Relaxed structures from a DFT study of the aqueous cleavage of the Si-Si bond of SiH2(OH)-SiH3 (a cluster model of silicon) by HF; 3 further explicit waters

They can include metastable forms and fragments. Learned potentials proposed many of the starting structures.

The reactants' complex (1 F, 13 H, 4 O and 2 Si atoms, singlet), relaxed in B3LYP-D4 in a continuum of water:
20
pbc="F F F"
O -0.085 -0.278 -1.736
Si -1.5 -1.05 -1.316
Si -2.086 -0.613 0.921
F 0.929 2.187 1.465
O 1.815 -0.011 1.855
O 2.263 -1.053 -0.547
O 0.006 2.301 -1.1
H -0.03 0.703 -1.544
H -2.609 -0.632 -2.218
H -1.249 -2.498 -1.523
H -2.221 0.851 1.149
H -1.05 -1.137 1.851
H -3.384 -1.263 1.248
H 1.299 1.237 1.638
H 1.152 -0.562 2.3
H 1.988 -0.455 0.971
H 1.432 -0.843 -1.04
H 2.333 -2.02 -0.563
H 0.639 2.811 -1.628
H 0.358 2.324 -0.183

The products' complex (1 F, 13 H, 4 O and 2 Si atoms, singlet), relaxed in B3LYP-D4 in a continuum of water:
20
pbc="F F F"
O 1.198 -0.469 0.725
Si 2.033 0.559 1.666
Si -1.356 1.958 -0.042
F 3.521 -0.044 1.944
O -1.124 -2.012 -1.856
O -1.078 -2.032 0.906
O 1.19 -0.574 -1.88
H 1.263 -0.465 -0.284
H 1.374 0.635 2.98
H 2.254 1.863 1.014
H -0.754 2.022 1.312
H -2.109 0.69 -0.191
H -2.282 3.106 -0.216
H -0.286 2.03 -1.066
H -1.803 -1.509 1.281
H 0.331 -1.063 -1.983
H -1.216 -2.039 -0.871
H -0.286 -1.451 0.974
H 1.024 0.309 -2.245
H -1.895 -1.513 -2.166

An intermediate (1 F, 13 H, 4 O and 2 Si atoms, singlet), relaxed in B3LYP-D4 in a continuum of water:
20
pbc="F F F"
O 0.326 0.313 -1.344
Si 1.207 2.2 -0.461
Si 0.642 1.221 1.597
F 1.891 3.654 0.077
O -1.1 -2.56 0.541
O 1.363 -2.091 -0.572
O -2.272 -0.277 -0.58
H 0.78 -0.535 -1.101
H 2.38 1.668 -1.185
H 0.117 2.77 -1.282
H 1.362 -0.067 1.782
H -0.818 0.939 1.662
H 0.986 2.106 2.744
H -0.626 0.157 -1.141
H -1.602 -1.809 0.151
H -1.555 -3.357 0.231
H 0.519 -2.354 -0.127
H 1.994 -1.955 0.151
H -2.986 -0.364 -1.232
H -2.608 0.342 0.088

An intermediate (1 F, 13 H, 4 O and 2 Si atoms, singlet), relaxed in B3LYP-D4 in a continuum of water:
20
pbc="F F F"
O -0.815 -2.219 0.112
Si 0.483 -1.38 -0.823
Si 1.698 -0.616 1.053
F 1.668 -0.289 -1.809
O 0.426 2.046 -1.562
O -1.242 1.984 0.359
O -2.272 -0.196 0.96
H -0.516 -2.82 0.81
H -0.585 -0.616 -1.515
H 1.028 -2.579 -1.515
H 1.29 -1.26 2.337
H 3.162 -0.864 0.896
H 1.546 0.854 1.253
H 0.954 1.217 -1.699
H -0.548 1.964 -0.418
H 1.076 2.748 -1.402
H -0.776 2.293 1.156
H -1.664 1.019 0.58
H -3.151 -0.268 0.557
H -1.762 -1.019 0.669

An intermediate (1 F, 13 H, 4 O and 2 Si atoms, singlet), relaxed in B3LYP-D4 in a continuum of water:
20
pbc="F F F"
O -1.03 0.017 1.479
Si 0.051 -0.547 2.553
Si -0.193 2.564 -0.206
F 1.246 -1.343 1.757
O 0.03 -0.438 -2.12
O 2.128 -1.271 -0.95
O -1.813 -1.398 -0.711
H -0.78 0.914 0.963
H -0.581 -1.559 3.417
H 0.739 0.532 3.287
H 0.061 2.162 -1.668
H -1.065 3.771 -0.504
H 1.13 3.28 0.011
H -0.778 -0.841 -1.578
H -2.705 -1.145 -1.001
H 0.896 -0.792 -1.671
H 0.015 0.539 -1.963
H 1.907 -1.362 -0.003
H 2.4 -2.158 -1.238
H -1.659 -0.925 0.146
